Relaxed crystal structures

Pd2InAl (Fm-3m), relaxed in r2SCAN:
{"group": "Fm-3m", "cell": {"a": 6.335}, "sites": [["Pd", "8c", 0.25, 0.25, 0.25], ["In", "4a", 0, 0, 0], ["Al", "4b", 0.5, 0.5, 0.5]]}

PdAl (P213), relaxed in LDA:
{"group": "P2_13", "cell": {"a": 4.809}, "sites": [["Pd", "4a", 0.1025, 0.1025, 0.1025], ["Al", "4a", 0.4058, 0.4058, 0.4058]]}

Pd8InAl2 (C2/m), relaxed in r2SCAN:
{"group": "C2/m", "cell": {"a": 13.724, "b": 4.072, "c": 6.291, "beta": 109.26}, "sites": [["Pd", "4i", 0.1056, 0, 0.4734], ["Pd", "4i", 0.1796, 0, 0.931], ["Pd", "4i", 0.3421, 0, 0.7719], ["Pd", "4i", 0.4583, 0, 0.2713], ["In", "2a", 0, 0, 0], ["Al", "4i", 0.283, 0, 0.3406]]}
